Relaxed structures from a DFT study of SiMe3(NHSiMe3) adsorbed on Ru(0001), with a full layer of H in fcc hollows

They can include metastable forms and reference structures, such as a clean host or a free molecule. Learned potentials proposed many of the starting structures, and made any amorphous part.

A slab (C6H35NRu64Si2), relaxed in r2SCAN+rVV10 with the first 32 atoms held:
108
Lattice="10.788 0 0 -5.394 9.3427 0 0 0 31" pbc="T T F"
Ru 0 1.557 5
Ru 2.697 1.557 5
Ru 5.394 1.557 5
Ru 8.091 1.557 5
Ru -1.349 3.893 5
Ru 1.349 3.893 5
Ru 4.045 3.893 5
Ru 6.743 3.893 5
Ru -2.697 6.229 5
Ru 0 6.229 5
Ru 2.697 6.229 5
Ru 5.394 6.229 5
Ru -4.045 8.564 5
Ru -1.349 8.564 5
Ru 1.349 8.564 5
Ru 4.045 8.564 5
Ru 1.349 0.779 7.126
Ru 4.045 0.779 7.126
Ru 6.743 0.779 7.126
Ru 9.44 0.779 7.126
Ru 0 3.114 7.126
Ru 2.697 3.114 7.126
Ru 5.394 3.114 7.126
Ru 8.091 3.114 7.126
Ru -1.349 5.45 7.126
Ru 1.349 5.45 7.126
Ru 4.045 5.45 7.126
Ru 6.743 5.45 7.126
Ru -2.697 7.786 7.126
Ru 0 7.786 7.126
Ru 2.697 7.786 7.126
Ru 5.394 7.786 7.126
Ru 0.005 1.554 9.232
Ru 2.702 1.554 9.231
Ru 5.399 1.554 9.232
Ru 8.096 1.554 9.231
Ru -1.344 3.89 9.233
Ru 1.353 3.89 9.232
Ru 4.051 3.89 9.232
Ru 6.747 3.89 9.232
Ru -2.693 6.226 9.231
Ru 0.005 6.226 9.231
Ru 2.702 6.226 9.232
Ru 5.399 6.226 9.232
Ru -4.04 8.562 9.234
Ru -1.343 8.561 9.231
Ru 1.354 8.562 9.234
Ru 4.05 8.561 9.232
Ru 1.358 0.777 11.338
Ru 4.052 0.773 11.336
Ru 6.751 0.776 11.338
Ru 9.446 0.776 11.336
Ru 0.008 3.108 11.337
Ru 2.703 3.108 11.335
Ru 5.403 3.11 11.337
Ru 8.098 3.108 11.337
Ru -1.342 5.447 11.336
Ru 1.356 5.447 11.335
Ru 4.054 5.446 11.34
Ru 6.75 5.446 11.335
Ru -2.688 7.781 11.339
Ru 0.006 7.78 11.339
Ru 2.705 7.78 11.341
Ru 5.402 7.78 11.336
H 0.01 0.004 12.362
H -1.338 2.33 12.375
H 1.36 2.333 12.379
H 4.058 2.327 12.361
H 6.751 2.334 12.378
H -2.674 4.66 12.364
H -0.005 4.664 12.359
H 2.718 4.661 12.367
H 5.391 4.659 12.369
H -4.029 7.009 12.367
H -1.341 6.998 12.379
H 1.36 7.006 12.376
H 4.053 6.999 12.375
H -2.689 9.335 12.377
H 0.01 9.338 12.373
H 2.709 9.334 12.376
H 6.755 5.265 14.249
H 1.245 4.761 14.284
H 5.444 8.115 14.389
H 3.625 2.764 14.589
H 3.538 6.217 14.776
C 6.801 5.239 15.341
C 1.161 4.767 15.374
C 5.661 8.061 15.46
H 0.459 3.974 15.647
H 6.696 4.193 15.645
H -2.989 5.575 15.636
N 3.866 5.785 15.633
H -4.105 8.424 15.599
C 3.498 2.823 15.674
H 0.723 5.723 15.671
H 2.829 2.012 15.977
H 4.982 8.75 15.968
H 4.475 2.633 16.127
Si 5.456 6.311 16.086
Si 2.83 4.502 16.172
C 5.655 6.256 17.943
C 2.633 4.532 18.031
H 6.602 6.729 18.22
H 1.89 3.788 18.332
H 5.684 5.233 18.323
H 2.288 5.508 18.378
H 4.851 6.784 18.458
H 3.56 4.298 18.558

A slab (C6H35NRu64Si2), relaxed in r2SCAN+rVV10 with the first 32 atoms held:
108
Lattice="10.788 0 0 -5.394 9.3427 0 0 0 31" pbc="T T F"
Ru 0 1.557 5
Ru 2.697 1.557 5
Ru 5.394 1.557 5
Ru 8.091 1.557 5
Ru -1.349 3.893 5
Ru 1.349 3.893 5
Ru 4.045 3.893 5
Ru 6.743 3.893 5
Ru -2.697 6.229 5
Ru 0 6.229 5
Ru 2.697 6.229 5
Ru 5.394 6.229 5
Ru -4.045 8.564 5
Ru -1.349 8.564 5
Ru 1.349 8.564 5
Ru 4.045 8.564 5
Ru 1.349 0.779 7.126
Ru 4.045 0.779 7.126
Ru 6.743 0.779 7.126
Ru 9.44 0.779 7.126
Ru 0 3.114 7.126
Ru 2.697 3.114 7.126
Ru 5.394 3.114 7.126
Ru 8.091 3.114 7.126
Ru -1.349 5.45 7.126
Ru 1.349 5.45 7.126
Ru 4.045 5.45 7.126
Ru 6.743 5.45 7.126
Ru -2.697 7.786 7.126
Ru 0 7.786 7.126
Ru 2.697 7.786 7.126
Ru 5.394 7.786 7.126
Ru 0.003 1.553 9.224
Ru 2.704 1.554 9.227
Ru 5.4 1.554 9.232
Ru 8.095 1.554 9.23
Ru -1.343 3.89 9.236
Ru 1.353 3.893 9.229
Ru 4.048 3.887 9.236
Ru 6.747 3.89 9.241
Ru -2.692 6.227 9.24
Ru 0.003 6.228 9.233
Ru 2.702 6.226 9.233
Ru 5.399 6.227 9.238
Ru -4.039 8.565 9.237
Ru -1.344 8.56 9.233
Ru 1.353 8.562 9.23
Ru 4.051 8.561 9.231
Ru 1.362 0.792 11.302
Ru 4.037 0.784 11.34
Ru 6.744 0.772 11.332
Ru 0.024 3.106 11.302
Ru 2.69 3.102 11.305
Ru 5.397 3.115 11.34
Ru 8.098 3.12 11.338
Ru -1.344 5.441 11.341
Ru 1.356 5.425 11.341
Ru 4.054 5.44 11.34
Ru 6.749 5.447 11.343
Ru -2.691 7.78 11.344
Ru 0.007 7.782 11.34
Ru 2.702 7.779 11.334
Ru 5.408 7.776 11.343
Ru 9.463 0.786 11.357
H 0.003 0.014 12.373
H 2.71 0.019 12.376
H 8.123 0.004 12.368
H -1.32 2.3 12.383
H 4.04 2.316 12.377
H 6.752 2.337 12.362
H 0.033 4.648 12.38
H -2.684 4.658 12.388
H 2.688 4.659 12.379
H 5.395 4.658 12.386
H -4.04 7.012 12.391
H -1.331 7.004 12.382
H 1.352 6.997 12.361
H 4.061 7.002 12.37
H 0.002 9.336 12.367
H 1.256 2.338 13.684
H 9.474 0.869 14.045
H 6.58 0.926 14.141
H 2.667 7.442 14.175
H -1.657 3.617 14.487
C 1.427 2.176 14.756
H 2.024 1.264 14.851
H 4.955 9.205 14.925
N 9.694 0.642 15.043
H 2.037 3.014 15.109
C 6.739 1.021 15.218
C 2.67 7.538 15.264
H 6.891 2.079 15.44
C -1.267 3.552 15.508
H 1.749 7.077 15.63
H 5.817 0.702 15.712
Si -0.141 2.099 15.714
H -0.705 4.473 15.688
H 3.513 6.958 15.651
Si 2.736 9.304 15.803
H 8.68 3.532 16.203
C 0.284 1.748 17.496
H 0.697 0.744 17.627
C 8.276 0.046 17.659
H 1.075 2.451 17.772
H 8.203 1.063 18.047
H 2.032 8.828 18.061
H 3.789 8.928 18.051
H -0.535 1.878 18.2

A slab (C6H35NRu64Si2), relaxed in rev-vdW-DF2 with the first 32 atoms held:
108
Lattice="10.8452 0 0 -5.4226 9.3922 0 0 0 31.1643" pbc="T T F"
Ru 0 1.565 5.027
Ru 2.711 1.565 5.027
Ru 5.423 1.565 5.027
Ru 8.134 1.565 5.027
Ru -1.356 3.914 5.027
Ru 1.356 3.914 5.027
Ru 4.066 3.914 5.027
Ru 6.779 3.914 5.027
Ru -2.711 6.262 5.027
Ru 0 6.262 5.027
Ru 2.711 6.262 5.027
Ru 5.423 6.262 5.027
Ru -4.066 8.609 5.027
Ru -1.356 8.609 5.027
Ru 1.356 8.609 5.027
Ru 4.066 8.609 5.027
Ru 1.356 0.783 7.164
Ru 4.066 0.783 7.164
Ru 6.779 0.783 7.164
Ru 9.49 0.783 7.164
Ru 0 3.131 7.164
Ru 2.711 3.131 7.164
Ru 5.423 3.131 7.164
Ru 8.134 3.131 7.164
Ru -1.356 5.479 7.164
Ru 1.356 5.479 7.164
Ru 4.066 5.479 7.164
Ru 6.779 5.479 7.164
Ru -2.711 7.827 7.164
Ru 0 7.827 7.164
Ru 2.711 7.827 7.164
Ru 5.423 7.827 7.164
Ru 0.005 1.562 9.28
Ru 2.716 1.563 9.282
Ru 5.427 1.562 9.28
Ru 8.139 1.563 9.281
Ru -1.35 3.91 9.281
Ru 1.361 3.911 9.28
Ru 4.072 3.911 9.281
Ru 6.784 3.911 9.279
Ru -2.706 6.258 9.279
Ru 0.005 6.258 9.281
Ru 2.717 6.258 9.28
Ru 5.427 6.258 9.281
Ru -4.062 8.606 9.28
Ru -1.351 8.607 9.281
Ru 1.361 8.607 9.28
Ru 4.072 8.607 9.28
Ru 1.362 0.779 11.398
Ru 4.075 0.778 11.395
Ru 6.783 0.779 11.395
Ru 9.497 0.779 11.394
Ru 0.007 3.127 11.394
Ru 2.718 3.127 11.395
Ru 5.431 3.127 11.396
Ru 8.14 3.128 11.397
Ru -1.349 5.474 11.395
Ru 1.363 5.475 11.396
Ru 4.073 5.474 11.397
Ru 6.786 5.473 11.396
Ru -2.704 7.823 11.394
Ru 0.007 7.823 11.397
Ru 2.717 7.822 11.395
Ru 5.429 7.823 11.398
H -1.349 2.348 12.435
H 1.372 2.337 12.438
H 6.788 2.341 12.444
H 4.076 2.351 12.435
H -2.701 4.691 12.445
H 0.008 4.696 12.438
H 2.719 4.689 12.444
H 5.432 4.69 12.442
H -1.339 7.037 12.435
H 1.365 7.039 12.443
H 4.078 7.042 12.444
H 6.78 7.037 12.437
H -5.412 9.384 12.443
H -2.706 9.386 12.437
H 0.012 9.384 12.443
H 2.714 9.383 12.432
H 9.084 0.863 14.437
H -2.618 7.441 14.447
H 3.883 1.035 14.456
H 0.394 3.184 14.476
H -4.716 9.151 14.875
C 9.037 1.002 15.529
C -2.465 7.473 15.538
C 3.907 1.001 15.557
C 0.36 3.176 15.577
N 0.999 0.235 15.732
H 8.287 1.784 15.726
H -1.425 7.164 15.73
H 4.926 0.713 15.862
H 3.724 2.025 15.921
H 1.358 3.472 15.939
H -0.357 3.951 15.895
H 8.673 0.06 15.97
H -3.134 6.724 15.991
Si -0.128 1.475 16.226
Si -2.805 9.191 16.222
C -0.232 1.58 18.098
C -2.657 9.164 18.094
H -1.046 2.267 18.38
H -1.673 8.757 18.377
H 10.401 0.6 18.549
H 2.689 0.776 18.535
H 0.693 1.968 18.55
H -3.43 8.531 18.554

A slab (C6H35NRu64Si2), relaxed in vdW-DF2 with the first 32 atoms held:
108
Lattice="11.1785 0 0 -5.5893 9.6809 0 0 0 32.1222" pbc="T T F"
Ru 0 1.613 5.181
Ru 2.795 1.613 5.181
Ru 5.589 1.613 5.181
Ru 8.384 1.613 5.181
Ru -1.398 4.034 5.181
Ru 1.398 4.034 5.181
Ru 4.191 4.034 5.181
Ru 6.987 4.034 5.181
Ru -2.795 6.455 5.181
Ru 0 6.455 5.181
Ru 2.795 6.455 5.181
Ru 5.589 6.455 5.181
Ru -4.191 8.874 5.181
Ru -1.398 8.874 5.181
Ru 1.398 8.874 5.181
Ru 4.191 8.874 5.181
Ru 1.398 0.807 7.384
Ru 4.191 0.807 7.384
Ru 6.987 0.807 7.384
Ru 9.782 0.807 7.384
Ru 0 3.227 7.384
Ru 2.795 3.227 7.384
Ru 5.589 3.227 7.384
Ru 8.384 3.227 7.384
Ru -1.398 5.647 7.384
Ru 1.398 5.647 7.384
Ru 4.191 5.647 7.384
Ru 6.987 5.647 7.384
Ru -2.795 8.068 7.384
Ru 0 8.068 7.384
Ru 2.795 8.068 7.384
Ru 5.589 8.068 7.384
Ru 0.006 1.61 9.565
Ru 2.8 1.611 9.567
Ru 5.595 1.61 9.565
Ru 8.389 1.611 9.567
Ru -1.392 4.031 9.566
Ru 1.403 4.031 9.565
Ru 4.198 4.031 9.566
Ru 6.993 4.031 9.565
Ru -2.789 6.45 9.565
Ru 0.006 6.451 9.566
Ru 2.801 6.45 9.566
Ru 5.594 6.451 9.567
Ru -4.187 8.871 9.565
Ru -1.391 8.871 9.566
Ru 1.403 8.871 9.566
Ru 4.198 8.871 9.565
Ru 1.403 0.803 11.749
Ru 4.201 0.803 11.745
Ru 6.991 0.803 11.747
Ru 9.789 0.802 11.744
Ru 0.007 3.223 11.744
Ru 2.801 3.224 11.746
Ru 5.597 3.223 11.747
Ru 8.389 3.225 11.748
Ru -1.391 5.642 11.747
Ru 1.405 5.643 11.748
Ru 4.197 5.643 11.748
Ru 6.994 5.641 11.747
Ru -2.788 8.064 11.742
Ru 0.007 8.065 11.748
Ru 2.801 8.063 11.747
Ru 5.595 8.065 11.75
H -1.394 2.42 12.763
H 1.409 2.412 12.764
H 4.198 2.422 12.764
H 6.994 2.415 12.773
H -2.787 4.838 12.774
H 0.006 4.842 12.767
H 2.8 4.835 12.773
H 5.596 4.836 12.77
H -1.384 7.255 12.762
H 1.403 7.257 12.771
H 4.201 7.26 12.772
H 6.986 7.255 12.765
H -5.579 9.673 12.776
H -2.791 9.679 12.763
H 0.007 9.674 12.773
H 2.796 9.675 12.761
H 9.381 0.881 14.918
H 0.421 3.204 14.926
H -2.728 7.779 14.879
H 3.885 1.137 14.96
H -4.893 9.438 15.367
C 9.345 1.035 16
C 0.371 3.209 16.019
C -2.586 7.791 15.964
C 3.909 1.07 16.051
N 0.996 0.249 16.206
H 8.607 1.822 16.192
H -1.551 7.494 16.159
H 4.927 0.792 16.346
H -0.342 3.986 16.316
H 3.712 2.073 16.445
H 1.359 3.504 16.39
H -3.242 7.027 16.392
H 8.976 0.111 16.454
Si -0.135 1.507 16.69
Si -2.957 9.5 16.69
C -0.226 1.634 18.576
C -2.81 9.431 18.575
H -1.018 2.334 18.86
H -1.825 9.042 18.854
H 2.678 0.735 19.038
H 10.727 0.668 19.036
H 0.705 2.004 19.013
H -3.566 8.775 19.014
